Relaxed structures from a DFT study of C on O's site in HfO2 (P21/c)

They can include metastable forms and reference structures, such as a clean host or a free molecule. Learned potentials proposed many of the starting structures, and made any amorphous part.

A periodic cell (CHf48O95, charge +3, net moment 1 μB), relaxed in HSE06:
144
Lattice="-4.2489 10.3633 -5.2169 4.2489 10.3633 5.2169 11.0918 -5.1816 -5.2374" pbc="T T T"
Hf 7.625 5.438 -8.934
O 6.151 6.549 -7.969
O 6.536 3.924 -7.73
O 6.645 9.046 -7.741
O 3.369 6.102 -7.087
O 8.514 6.072 -7.14
O 8.5 11.253 -7.068
Hf 5.092 10.167 -6.76
Hf 5.019 4.989 -6.739
Hf 2.23 7.585 -6.353
Hf 7.272 2.527 -6.32
Hf 7.292 7.553 -6.338
O 8.987 -1.564 -6.025
O 3.87 3.502 -5.998
O 8.995 8.641 -6.03
O 3.903 8.698 -6.007
O 8.926 3.666 -5.869
O -1.214 8.667 -5.902
O 10.869 1.247 -5.396
O 10.921 11.598 -5.354
O 10.839 -3.913 -5.345
O 5.735 1.295 -5.349
O 5.73 6.439 -5.349
O 10.862 6.42 -5.345
O 0.64 6.467 -5.346
O 0.652 11.617 -5.344
O 5.757 11.628 -5.34
O 6.205 3.916 -5.115
O 1.16 9.118 -5.117
O 6.236 9.096 -5.119
O 8.191 1.518 -4.733
O 8.066 6.817 -4.485
O 2.953 6.89 -4.454
O -2.115 11.925 -4.461
O 2.975 12.049 -4.451
O 8.097 12.037 -4.453
Hf 9.74 -2.333 -4.154
Hf 9.759 2.808 -4.15
Hf -0.248 7.943 -4.171
Hf 4.642 2.778 -4.134
Hf 9.701 7.94 -4.149
Hf 4.669 7.993 -4.137
Hf -0.453 13.144 -4.137
Hf 4.657 13.183 -4.127
Hf 9.739 13.178 -4.144
Hf 11.859 10.408 -3.805
Hf 6.89 0.229 -3.749
Hf 12 0.22 -3.709
Hf 1.837 5.38 -3.718
Hf 6.859 5.377 -3.684
Hf 11.987 5.395 -3.696
Hf 1.798 10.603 -3.701
Hf 6.877 10.574 -3.71
Hf 6.856 15.772 -3.732
O 8.557 -0.903 -3.385
O 3.482 4.275 -3.385
O 3.464 9.463 -3.384
O 8.602 9.473 -3.404
O 8.54 14.655 -3.43
O 8.515 4.184 -3.328
O 3.44 14.647 -3.349
O -1.91 9.044 -3.227
C -2.359 7.735 -2.934
O 10.437 1.338 -2.754
O 5.316 1.313 -2.742
O 0.266 6.471 -2.745
O 5.307 6.504 -2.727
O 10.416 6.519 -2.736
O 10.583 11.639 -2.684
O 0.181 11.657 -2.731
O 5.318 11.691 -2.724
O 5.292 16.881 -2.734
O 5.797 -1.321 -2.521
O 0.681 3.807 -2.494
O 5.781 3.838 -2.494
O 10.901 3.861 -2.513
O 0.603 9.036 -2.53
O 5.797 9.029 -2.505
O 10.928 9.045 -2.527
O 0.662 14.192 -2.491
O 5.778 14.222 -2.503
O 7.688 0.987 -1.931
O 7.644 6.093 -1.852
O 2.531 0.864 -1.847
O 2.521 6.041 -1.808
O 12.744 6.089 -1.832
O 2.519 11.26 -1.818
O 7.649 11.278 -1.843
O 2.486 16.453 -1.718
Hf -0.916 15.313 -1.554
Hf 4.234 -0.217 -1.543
Hf -0.702 4.906 -1.494
Hf 4.231 4.953 -1.502
Hf 9.324 4.955 -1.525
Hf -0.886 10.174 -1.457
Hf 4.237 10.15 -1.528
Hf 9.319 10.16 -1.514
Hf 4.215 15.338 -1.526
Hf 1.369 2.31 -1.081
Hf 6.458 2.383 -1.098
Hf 11.554 2.378 -1.106
Hf 1.361 7.557 -1.092
Hf 6.443 7.55 -1.09
Hf 11.553 7.567 -1.097
Hf 1.339 12.727 -1.096
Hf 6.432 12.746 -1.1
Hf 1.298 17.987 -1.119
O 3.036 3.446 -0.782
O 13.277 3.465 -0.799
O 3.032 8.667 -0.797
O 8.139 8.672 -0.789
O 8.122 3.525 -0.733
O 2.994 13.884 -0.734
O 4.875 6.443 -0.112
O 9.996 6.45 -0.132
O 4.842 11.659 -0.107
O 0.279 3.9 0.104
O 5.346 3.926 0.131
O 10.469 3.92 0.097
O 0.234 9.085 0.115
O 5.346 9.12 0.104
O 10.461 9.119 0.084
O 0.187 14.24 0.087
O 5.334 14.305 0.114
O 0.232 19.468 0.124
O 12.316 6.905 0.748
O 2.077 6.894 0.781
O 7.192 6.871 0.795
O 2.05 12.124 0.826
O 7.187 12.054 0.769
Hf 3.786 7.986 1.073
Hf 8.893 7.986 1.075
Hf 3.776 13.173 1.085
O 1.983 17.39 1.086
Hf 6.001 5.395 1.537
Hf 6.009 10.578 1.505
O 2.591 4.264 1.812
O 7.695 9.443 1.841
O 2.607 9.491 1.817
O 2.567 14.829 1.911
O 4.44 6.52 2.492
O 4.447 11.686 2.497
O 4.918 9.026 2.724
Hf 3.336 10.159 3.688

A periodic cell (CHf48O95, charge +2), relaxed in HSE06:
144
Lattice="-4.2489 10.3633 -5.2169 4.2489 10.3633 5.2169 11.0918 -5.1816 -5.2374" pbc="T T T"
Hf 7.659 5.384 -8.925
O 6.161 6.514 -7.942
O 6.494 3.833 -7.723
O 6.653 9.02 -7.726
O 8.52 5.99 -7.082
O 8.374 0.73 -6.957
O 3.341 6.056 -7.047
O 8.505 11.212 -7.02
O 9.023 3.337 -6.941
Hf 5.036 4.968 -6.745
Hf 5.086 10.13 -6.745
Hf 7.21 2.344 -6.392
Hf 7.313 7.538 -6.324
Hf 2.204 7.564 -6.337
O 9.055 -1.774 -6.092
O 9.038 8.618 -6.059
O 3.892 3.461 -6.019
O 3.92 8.631 -6.047
O -1.189 8.699 -5.91
O 10.821 -3.909 -5.361
O 10.882 6.422 -5.363
O 5.721 1.239 -5.339
O 10.818 1.251 -5.331
O 0.623 6.432 -5.328
O 5.736 6.419 -5.336
O 0.649 11.636 -5.349
O 5.735 11.601 -5.329
O 11.011 11.629 -5.294
O 11.141 3.899 -5.168
O 6.236 3.899 -5.134
O 1.179 9.145 -5.137
O 6.23 9.077 -5.119
O 8.079 1.815 -4.528
O 8.058 6.871 -4.466
O 2.916 6.908 -4.418
O -2.142 11.972 -4.432
O 2.957 12.106 -4.44
O 8.055 12.058 -4.423
Hf 9.759 -2.379 -4.161
Hf 9.744 7.985 -4.164
Hf -0.464 13.155 -4.156
Hf 4.65 2.797 -4.144
Hf -0.239 7.988 -4.109
Hf 4.658 7.966 -4.137
Hf 4.663 13.191 -4.137
Hf 9.731 13.186 -4.148
Hf 9.819 2.713 -4.037
O -2.291 7.482 -3.916
Hf 6.896 0.235 -3.738
Hf 12.015 0.17 -3.693
Hf 1.782 5.367 -3.687
Hf 6.876 5.374 -3.719
Hf 11.97 5.398 -3.708
Hf 1.825 10.611 -3.722
Hf 6.851 10.561 -3.7
Hf 6.847 15.767 -3.72
Hf 11.942 10.536 -3.641
O 8.621 -0.825 -3.469
O 8.629 4.3 -3.513
O 8.544 14.688 -3.456
O 3.481 4.296 -3.401
O 3.502 9.501 -3.425
O 8.576 9.469 -3.42
O 3.462 14.691 -3.394
C -2.112 8.762 -3.172
O 10.413 6.524 -2.751
O 5.324 1.334 -2.742
O 10.449 1.317 -2.699
O 0.23 6.511 -2.694
O 5.303 6.502 -2.725
O 0.177 11.657 -2.747
O 5.296 11.702 -2.725
O 10.371 11.691 -2.728
O 5.282 16.894 -2.724
O 5.809 -1.313 -2.532
O 0.65 3.831 -2.496
O 5.795 3.847 -2.511
O 10.91 3.827 -2.507
O 5.782 9.017 -2.498
O 10.905 9.043 -2.541
O 0.707 9.059 -2.53
O 0.681 14.193 -2.489
O 5.777 14.22 -2.508
O 7.652 0.907 -1.867
O 2.514 0.882 -1.834
O 2.507 6.041 -1.789
O 7.623 6.046 -1.843
O 12.683 6.019 -1.819
O 2.496 11.24 -1.808
O 7.598 11.223 -1.815
O 2.481 16.453 -1.686
Hf 9.337 4.974 -1.554
Hf -0.802 10.223 -1.557
Hf 4.236 -0.194 -1.545
Hf -0.91 4.973 -1.512
Hf 4.229 4.959 -1.514
Hf 4.222 10.146 -1.521
Hf 9.295 10.131 -1.53
Hf -0.858 15.335 -1.507
Hf 4.215 15.339 -1.518
Hf 1.318 2.354 -1.085
Hf 6.457 2.39 -1.111
Hf 11.567 2.357 -1.073
Hf 1.328 7.531 -1.075
Hf 6.432 7.538 -1.089
Hf 11.546 7.561 -1.099
Hf 6.425 12.739 -1.097
Hf 1.356 12.762 -1.072
Hf 1.327 18.038 -1.074
O 13.274 3.435 -0.833
O 3.031 3.455 -0.789
O 8.169 3.478 -0.826
O 8.14 8.634 -0.801
O 3.006 8.657 -0.799
O 3.061 13.812 -0.802
O 4.857 6.442 -0.104
O 9.974 6.431 -0.136
O 4.858 11.63 -0.109
O 0.25 3.919 0.12
O 5.355 3.939 0.115
O 10.469 3.92 0.093
O 5.335 9.105 0.107
O 10.467 9.105 0.081
O 0.231 14.286 0.125
O 5.36 14.288 0.11
O 0.188 19.506 0.079
O 2.036 6.91 0.811
O 7.173 6.892 0.809
O 12.274 6.929 0.789
O 2.047 12.126 0.848
O 7.188 12.068 0.784
Hf 3.778 7.983 1.082
Hf 8.897 7.988 1.077
Hf 3.793 13.179 1.091
Hf 5.998 5.405 1.547
Hf 6.01 10.585 1.511
O 2.662 14.828 1.716
O 2.631 4.296 1.816
O 2.591 9.497 1.787
O 7.706 9.461 1.83
O 4.436 6.527 2.515
O 4.436 11.685 2.494
O 4.914 9.026 2.721
Hf 3.325 10.164 3.683

A periodic cell (CHf48O95, charge +1, net moment 1 μB), relaxed in HSE06:
144
Lattice="-4.2489 10.3633 -5.2169 4.2489 10.3633 5.2169 11.0918 -5.1816 -5.2374" pbc="T T T"
Hf 7.454 5.382 -8.941
O 6.072 6.557 -7.934
O 6.626 3.817 -7.721
O 6.641 9.04 -7.726
O 8.486 11.222 -7.053
O 8.474 0.837 -7.034
O 3.346 6.031 -7.028
O 8.378 6.014 -7.02
Hf 5.084 10.158 -6.757
Hf 5.052 4.956 -6.724
Hf 7.315 2.367 -6.333
Hf 2.208 7.57 -6.331
Hf 7.286 7.57 -6.3
O 9.054 3.462 -6.166
O 9.026 -1.723 -6.057
O 3.892 3.461 -6.023
O -1.187 8.638 -6.044
O 3.918 8.637 -6.044
O 9.02 8.634 -6.032
O 10.85 1.242 -5.368
O 5.739 1.257 -5.351
O 0.718 11.621 -5.356
O 5.734 11.618 -5.351
O 10.818 -3.901 -5.333
O 5.722 6.43 -5.327
O 10.837 6.444 -5.35
O 0.597 6.475 -5.325
O 10.874 11.612 -5.348
O 6.213 3.919 -5.12
O 1.135 9.111 -5.132
O 6.206 9.105 -5.111
O 8.055 1.746 -4.452
O 2.926 6.888 -4.431
O 8.03 6.918 -4.414
O 2.961 12.092 -4.409
O 8.031 12.071 -4.443
C -1.808 11.485 -4.325
Hf 9.728 -2.335 -4.15
Hf 9.776 2.812 -4.186
Hf -0.399 7.948 -4.213
Hf 9.729 13.128 -4.162
Hf 4.653 2.793 -4.144
Hf 4.648 7.973 -4.136
Hf 9.755 8 -4.143
Hf -0.362 13.189 -4.119
Hf 4.669 13.177 -4.143
O -1.532 10.184 -3.771
Hf 6.868 0.23 -3.726
Hf 11.998 0.197 -3.715
Hf 1.777 5.383 -3.686
Hf 6.867 5.391 -3.708
Hf 11.979 5.396 -3.72
Hf 1.779 10.593 -3.704
Hf 6.858 10.569 -3.705
Hf 11.995 10.587 -3.711
Hf 6.874 15.759 -3.719
O 8.602 4.319 -3.465
O 8.587 -0.838 -3.442
O 3.466 4.278 -3.385
O 3.458 9.472 -3.416
O 8.586 9.5 -3.426
O 3.49 14.691 -3.416
O 8.615 14.692 -3.444
O 10.425 1.343 -2.762
O 5.312 1.333 -2.745
O 0.209 6.503 -2.742
O 5.289 6.5 -2.719
O 10.419 6.523 -2.744
O 0.27 11.747 -2.672
O 5.301 11.69 -2.73
O 10.418 11.687 -2.744
O 5.307 16.884 -2.73
O 0.506 9.031 -2.561
O 5.799 -1.325 -2.521
O 0.681 3.801 -2.486
O 5.784 3.841 -2.51
O 10.901 3.848 -2.538
O 5.781 9.016 -2.51
O 10.907 9.039 -2.525
O 0.71 14.243 -2.486
O 5.795 14.207 -2.514
O 2.53 0.889 -1.851
O 7.626 0.88 -1.838
O 2.493 6.037 -1.798
O 7.611 6.038 -1.819
O 12.716 6.043 -1.824
O 2.508 11.212 -1.794
O 7.614 11.238 -1.825
O 2.497 16.417 -1.77
Hf 9.34 4.97 -1.552
Hf 4.243 -0.2 -1.538
Hf 4.211 4.949 -1.516
Hf -0.885 4.956 -1.534
Hf 4.217 10.137 -1.528
Hf 9.329 10.149 -1.541
Hf -0.92 10.263 -1.527
Hf -0.889 15.317 -1.523
Hf 4.228 15.331 -1.54
Hf 1.326 2.323 -1.084
Hf 6.474 2.383 -1.109
Hf 11.541 2.368 -1.128
Hf 6.439 7.547 -1.097
Hf 1.299 7.562 -1.104
Hf 11.544 7.562 -1.111
Hf 6.432 12.729 -1.097
Hf 1.357 12.756 -1.073
Hf 1.321 17.942 -1.092
O 13.261 3.434 -0.845
O 8.186 3.462 -0.819
O 3.021 8.632 -0.824
O 8.156 8.639 -0.822
O 3.078 13.809 -0.818
O 3.012 3.431 -0.731
O 4.867 6.433 -0.114
O 9.981 6.435 -0.135
O 4.869 11.618 -0.112
O 0.262 3.889 0.127
O 5.397 3.942 0.089
O 10.488 3.926 0.086
O 0.239 9.124 0.083
O 5.34 9.099 0.098
O 10.469 9.111 0.086
O 0.244 14.288 0.114
O 5.359 14.308 0.105
O 0.188 19.466 0.091
O 2.059 6.891 0.784
O 7.18 6.915 0.801
O 12.275 6.923 0.787
O 2.065 12.099 0.818
O 7.183 12.072 0.779
O 2.028 17.422 0.894
Hf 3.778 7.972 1.067
Hf 8.905 7.992 1.068
Hf 3.802 13.163 1.083
Hf 6.02 5.413 1.526
Hf 6.014 10.566 1.506
O 2.596 4.233 1.825
O 2.607 9.49 1.792
O 7.735 9.494 1.792
O 2.647 14.717 1.764
O 4.435 6.517 2.492
O 4.445 11.679 2.508
O 4.92 9.023 2.714
Hf 3.326 10.131 3.667

A periodic cell (CHf48O95, charge +2), relaxed in HSE06:
144
Lattice="-4.2489 10.3633 -5.2169 4.2489 10.3633 5.2169 11.0918 -5.1816 -5.2374" pbc="T T T"
Hf 7.533 5.216 -8.983
O 6.203 6.499 -7.91
O 6.632 3.832 -7.698
O 6.634 9.046 -7.738
O 8.768 6.494 -7.484
O 8.484 0.896 -7.051
O 8.481 11.248 -7.067
O 3.364 6.065 -7.039
Hf 5.055 10.167 -6.766
Hf 5.043 4.963 -6.725
Hf 7.293 2.369 -6.305
Hf 2.184 7.573 -6.319
Hf 7.22 7.654 -6.271
O 9.046 -1.723 -6.03
O 3.886 3.469 -6.005
O 8.971 3.594 -6.05
O -1.22 8.652 -6.015
O 3.908 8.652 -6.021
O 8.961 8.711 -5.995
O 10.849 1.25 -5.357
O 10.863 6.419 -5.376
O 10.845 11.597 -5.35
O 10.952 -3.945 -5.345
O 5.737 1.255 -5.338
O 5.722 6.449 -5.326
O 0.616 6.463 -5.338
O 5.724 11.602 -5.345
O 0.623 11.655 -5.317
O 6.199 3.925 -5.112
O 1.097 9.125 -5.11
O 6.223 9.079 -5.121
O 8.128 6.751 -4.62
O 8.064 1.717 -4.457
O 8.03 12.038 -4.458
O 2.929 6.893 -4.422
O 2.944 12.093 -4.432
Hf 9.76 2.821 -4.158
Hf -0.48 7.992 -4.156
Hf 9.762 7.979 -4.168
Hf 9.699 13.105 -4.163
Hf 9.763 -2.37 -4.142
Hf 4.639 2.798 -4.129
Hf 4.629 7.968 -4.123
Hf -0.288 13.242 -4.064
Hf 4.664 13.178 -4.14
Hf 6.863 0.22 -3.715
Hf 11.996 0.221 -3.716
Hf 1.756 5.404 -3.708
Hf 6.87 5.382 -3.712
Hf 11.985 5.399 -3.72
Hf 1.806 10.585 -3.713
Hf 6.858 10.564 -3.687
Hf 11.976 10.572 -3.718
Hf 6.876 15.76 -3.717
C -2.094 12.004 -3.507
O 8.581 -0.878 -3.433
O 3.445 4.272 -3.371
O 8.566 4.275 -3.4
O 8.547 9.417 -3.393
O 3.487 9.485 -3.413
O -1.673 9.576 -3.438
O 3.494 14.679 -3.414
O 8.608 14.669 -3.421
O 10.412 1.344 -2.753
O 10.426 6.518 -2.754
O 5.299 1.333 -2.722
O 0.196 6.519 -2.733
O 5.294 6.491 -2.722
O 0.299 11.704 -2.71
O 5.308 11.691 -2.727
O 10.408 11.688 -2.739
O 5.318 16.886 -2.736
O 5.789 -1.32 -2.504
O 0.664 3.846 -2.509
O 5.778 3.845 -2.511
O 10.895 3.856 -2.535
O 0.654 9.027 -2.502
O 5.786 9.014 -2.508
O 10.902 9.032 -2.517
O 0.716 14.238 -2.487
O 5.803 14.208 -2.508
O 7.652 6.113 -1.878
O 7.617 0.89 -1.841
O 2.492 6.019 -1.799
O 12.74 6.063 -1.842
O 2.534 11.223 -1.8
O 7.629 11.251 -1.836
O 2.527 16.431 -1.815
O 2.468 0.879 -1.715
Hf 4.214 -0.195 -1.511
Hf 4.211 4.949 -1.516
Hf -0.915 4.987 -1.532
Hf 9.336 4.974 -1.545
Hf -0.79 10.124 -1.535
Hf 4.231 10.144 -1.516
Hf 9.329 10.135 -1.536
Hf -0.907 15.335 -1.519
Hf 4.242 15.338 -1.535
Hf 1.28 2.437 -1.161
Hf 6.455 2.392 -1.107
Hf 11.523 2.371 -1.125
Hf 1.345 7.533 -1.088
Hf 6.445 7.56 -1.097
Hf 11.558 7.559 -1.108
Hf 1.367 12.736 -1.078
Hf 6.433 12.731 -1.088
Hf 1.327 17.904 -1.102
O 8.164 3.48 -0.809
O 13.231 3.457 -0.83
O 3.049 8.629 -0.816
O 8.144 8.674 -0.779
O 3.059 13.835 -0.809
O 3.021 3.398 -0.694
O 10.004 6.446 -0.129
O 4.876 6.453 -0.12
O 4.874 11.623 -0.112
O 0.276 3.889 0.122
O 10.476 3.921 0.093
O 5.424 3.984 0.072
O 0.245 9.098 0.085
O 5.358 9.115 0.114
O 10.479 9.105 0.097
O 0.225 14.264 0.109
O 5.357 14.302 0.106
O 0.17 19.398 0.069
O 2.076 6.89 0.789
O 7.207 6.907 0.778
O 12.336 6.875 0.77
O 2.073 12.086 0.799
O 7.176 12.07 0.811
O 2.05 17.285 0.806
Hf 3.797 7.978 1.073
Hf 8.909 8.008 1.083
Hf 3.784 13.174 1.065
Hf 6.05 5.434 1.516
Hf 6.003 10.57 1.534
O 2.622 4.29 1.818
O 2.606 9.485 1.796
O 7.718 9.501 1.834
O 2.61 14.684 1.802
O 4.451 6.515 2.492
O 4.436 11.71 2.487
O 4.915 9.028 2.715
Hf 3.329 10.124 3.66

A periodic cell (CHf48O95), relaxed in HSE06:
144
Lattice="-4.2489 10.3633 -5.2169 4.2489 10.3633 5.2169 11.0918 -5.1816 -5.2374" pbc="T T T"
Hf 7.64 5.321 -8.929
O 6.054 6.452 -7.94
O 6.592 9.115 -7.765
O 6.644 3.848 -7.713
O 8.644 6.119 -7.22
O 8.468 11.254 -7.051
O 8.483 0.883 -7.047
O 3.337 6.039 -7.029
Hf 5.059 10.164 -6.755
Hf 5.067 4.983 -6.728
Hf 7.385 7.627 -6.5
Hf 7.297 2.375 -6.311
Hf 2.187 7.563 -6.319
O 9.059 -1.729 -6.031
O 3.889 3.47 -5.993
O 9.003 3.515 -6.047
O -1.193 8.624 -6.04
O 3.9 8.646 -6.036
O 9.027 8.735 -6.019
O 10.98 -3.929 -5.355
O 10.853 1.254 -5.361
O 5.751 6.45 -5.357
O 10.867 6.417 -5.366
O 5.728 11.633 -5.353
O 10.851 11.617 -5.353
O 5.737 1.255 -5.336
O 0.633 6.44 -5.348
O 0.596 11.627 -5.295
O 6.232 9.117 -5.158
O 6.214 3.924 -5.109
O 1.11 9.109 -5.118
O 8.111 6.834 -4.572
O 8.048 12.058 -4.456
O 8.057 1.716 -4.446
O 2.951 6.887 -4.421
O 2.946 12.082 -4.432
Hf 9.761 2.819 -4.156
Hf -0.463 7.976 -4.155
Hf 4.69 7.97 -4.174
Hf 9.758 7.983 -4.174
Hf 9.736 13.151 -4.157
Hf 9.809 -2.379 -4.133
Hf 4.651 2.802 -4.127
Hf 4.66 13.175 -4.148
Hf -0.514 13.151 -3.98
Hf 6.87 0.214 -3.702
Hf 12.005 0.238 -3.725
Hf 1.774 5.401 -3.71
Hf 6.886 5.427 -3.746
Hf 11.987 5.402 -3.716
Hf 1.799 10.574 -3.715
Hf 6.872 10.563 -3.726
Hf 11.978 10.57 -3.721
Hf 6.883 15.764 -3.714
O 8.567 -0.89 -3.436
O 8.581 4.299 -3.42
O -1.624 9.482 -3.449
O 3.509 9.484 -3.438
O 8.577 9.454 -3.406
O 8.574 14.642 -3.411
O 3.475 14.67 -3.422
O 3.439 4.252 -3.349
C -2.417 12.332 -3.158
O 5.284 1.33 -2.712
O 10.41 1.37 -2.747
O 0.205 6.502 -2.737
O 5.298 6.488 -2.73
O 10.436 6.526 -2.746
O 0.275 11.655 -2.696
O 5.319 11.685 -2.745
O 10.416 11.699 -2.739
O 5.304 16.88 -2.745
O 5.778 -1.331 -2.507
O 0.661 3.845 -2.525
O 5.774 3.843 -2.503
O 10.902 3.872 -2.525
O 0.704 9 -2.513
O 5.809 9.008 -2.527
O 10.907 9.037 -2.506
O 0.665 14.19 -2.486
O 5.787 14.2 -2.513
O 7.649 6.106 -1.876
O 7.598 0.889 -1.827
O 2.487 5.995 -1.773
O 12.753 6.068 -1.836
O 2.541 11.223 -1.811
O 7.627 11.243 -1.833
O 2.505 16.403 -1.815
O 2.458 0.859 -1.726
Hf 4.215 -0.2 -1.51
Hf 4.212 4.916 -1.485
Hf -0.908 4.984 -1.531
Hf 9.33 4.975 -1.548
Hf -0.797 10.091 -1.55
Hf 4.243 10.141 -1.549
Hf 9.33 10.138 -1.536
Hf 4.229 15.332 -1.544
Hf -0.889 15.375 -1.536
Hf 1.269 2.434 -1.178
Hf 6.416 2.395 -1.076
Hf 11.533 2.384 -1.118
Hf 1.354 7.539 -1.09
Hf 6.436 7.548 -1.106
Hf 11.568 7.561 -1.1
Hf 1.344 12.723 -1.085
Hf 6.447 12.732 -1.096
Hf 1.337 17.917 -1.097
O 8.148 3.484 -0.812
O 13.249 3.474 -0.828
O 3.069 8.627 -0.832
O 8.143 8.66 -0.793
O 3.054 13.822 -0.82
O 3 3.347 -0.683
O 4.864 6.445 -0.125
O 9.999 6.447 -0.133
O 4.883 11.62 -0.13
O 0.282 3.917 0.098
O 10.468 3.931 0.091
O 5.374 3.95 0.092
O 0.255 9.096 0.097
O 5.366 9.113 0.1
O 10.468 9.103 0.1
O 0.256 14.275 0.117
O 5.359 14.296 0.102
O 0.206 19.436 0.077
O 7.189 6.884 0.775
O 12.335 6.88 0.771
O 2.043 6.974 0.811
O 2.078 12.08 0.793
O 7.181 12.072 0.811
O 2.069 17.253 0.789
Hf 3.797 7.994 1.07
Hf 8.895 7.996 1.075
Hf 3.782 13.175 1.051
Hf 6.007 5.393 1.504
Hf 6.007 10.571 1.521
O 2.729 4.528 1.719
O 2.625 9.506 1.797
O 7.717 9.499 1.817
O 2.611 14.676 1.802
O 4.472 6.548 2.494
O 4.436 11.71 2.468
O 4.926 9.041 2.708
Hf 3.356 10.134 3.676

A periodic cell (CHf48O95, charge +1, net moment 1 μB), relaxed in HSE06:
144
Lattice="-4.2489 10.3633 -5.2169 4.2489 10.3633 5.2169 11.0918 -5.1816 -5.2374" pbc="T T T"
Hf 7.693 5.408 -8.936
O 6.152 6.507 -7.972
O 6.638 3.825 -7.655
O 6.65 9.028 -7.737
O 8.461 6.065 -7.079
O 8.517 11.331 -7.059
O 8.512 0.889 -7.049
O 3.361 6.059 -7.033
Hf 5.051 10.11 -6.769
Hf 5.078 4.974 -6.72
Hf 7.327 2.358 -6.269
Hf 2.175 7.554 -6.307
Hf 7.301 7.564 -6.321
O 9.024 -1.716 -6.047
O 3.916 3.471 -6.01
O 9.015 3.477 -6.012
O 3.896 8.629 -6.028
O -1.265 8.672 -6.023
O 9.002 8.671 -6.022
O 9.583 13.918 -5.85
O 10.877 -3.846 -5.393
O 10.84 6.432 -5.357
O 5.709 11.606 -5.377
O 5.742 1.242 -5.309
O 10.853 1.272 -5.344
O 0.604 6.446 -5.338
O 5.742 6.444 -5.34
O 0.62 11.623 -5.327
O 10.842 11.563 -5.301
C 10.843 14.237 -5.271
O 6.221 3.925 -5.081
O 1.075 9.105 -5.114
O 6.209 9.104 -5.127
O 8.002 12.074 -4.499
O 8.062 1.709 -4.406
O 2.931 6.898 -4.426
O 8.055 6.892 -4.444
O -2.178 12.072 -4.418
O 2.932 12.088 -4.416
Hf 9.772 -2.367 -4.168
Hf 4.66 2.812 -4.125
Hf 9.775 2.808 -4.149
Hf -0.49 7.988 -4.142
Hf 4.646 7.981 -4.143
Hf 9.765 7.984 -4.144
Hf -0.463 13.173 -4.117
Hf 4.641 13.177 -4.137
Hf 9.696 13.049 -3.901
Hf 6.855 0.208 -3.691
Hf 12.001 0.229 -3.72
Hf 1.759 5.404 -3.696
Hf 6.886 5.395 -3.698
Hf 11.969 5.396 -3.737
Hf 1.75 10.578 -3.703
Hf 6.868 10.551 -3.707
Hf 12.001 10.557 -3.712
Hf 6.883 15.759 -3.695
O 8.576 -0.885 -3.429
O 3.471 4.303 -3.402
O 8.613 4.313 -3.415
O -1.714 9.464 -3.417
O 3.469 9.49 -3.431
O 8.592 9.487 -3.412
O 8.543 14.618 -3.362
O 3.478 14.683 -3.43
O 5.321 11.691 -2.757
O 5.299 1.339 -2.71
O 10.41 1.321 -2.724
O 0.192 6.528 -2.727
O 5.313 6.516 -2.73
O 10.418 6.502 -2.74
O 0.181 11.697 -2.721
O 5.304 16.873 -2.729
O 10.45 11.625 -2.65
O 5.78 -1.339 -2.498
O 10.938 3.824 -2.498
O 0.682 3.87 -2.506
O 5.792 3.853 -2.488
O 0.635 9.041 -2.511
O 5.792 9.029 -2.524
O 10.9 9.01 -2.504
O 0.664 14.216 -2.49
O 5.777 14.209 -2.515
O 7.656 11.269 -1.856
O 2.501 0.885 -1.834
O 7.603 0.86 -1.81
O 7.626 6.049 -1.812
O 12.716 6.036 -1.834
O 2.508 6.065 -1.819
O 2.498 11.234 -1.822
O 2.499 16.413 -1.821
Hf 4.209 -0.209 -1.524
Hf -0.88 4.976 -1.524
Hf 4.228 4.979 -1.531
Hf 9.341 4.967 -1.534
Hf -0.916 10.15 -1.537
Hf 9.339 10.121 -1.51
Hf 4.218 10.154 -1.55
Hf -0.894 15.333 -1.505
Hf 4.226 15.336 -1.54
Hf 11.441 2.303 -1.111
Hf 1.374 2.42 -1.092
Hf 6.438 2.377 -1.085
Hf 1.327 7.566 -1.097
Hf 6.44 7.555 -1.099
Hf 11.557 7.551 -1.096
Hf 1.32 12.733 -1.091
Hf 6.454 12.744 -1.112
Hf 1.313 17.892 -1.12
O 3.058 3.487 -0.78
O 8.178 3.453 -0.814
O 8.15 8.638 -0.807
O 3.042 8.654 -0.818
O 3.039 13.832 -0.828
O 4.893 11.627 -0.159
O 4.875 6.443 -0.119
O 9.99 6.427 -0.12
O 5.358 3.925 0.117
O 10.511 3.905 0.089
O 0.252 3.957 0.107
O 0.238 9.11 0.105
O 5.363 9.112 0.062
O 10.47 9.089 0.107
O 0.248 14.255 0.121
O 5.362 14.302 0.087
O 2.082 6.896 0.777
O 7.176 6.904 0.796
O 12.317 6.88 0.778
O 2.086 12.07 0.793
O 7.208 12.081 0.762
O 2.049 17.264 0.774
Hf 3.795 13.204 1.033
Hf 3.798 7.994 1.06
Hf 8.903 7.971 1.078
Hf 6.003 5.395 1.511
Hf 6.061 10.57 1.462
O 2.598 4.308 1.827
O 2.589 9.475 1.789
O 7.755 9.5 1.785
O 2.626 14.678 1.794
O 4.511 11.76 2.413
O 4.435 6.521 2.497
O 4.962 9.044 2.63
Hf 3.459 10.359 3.491
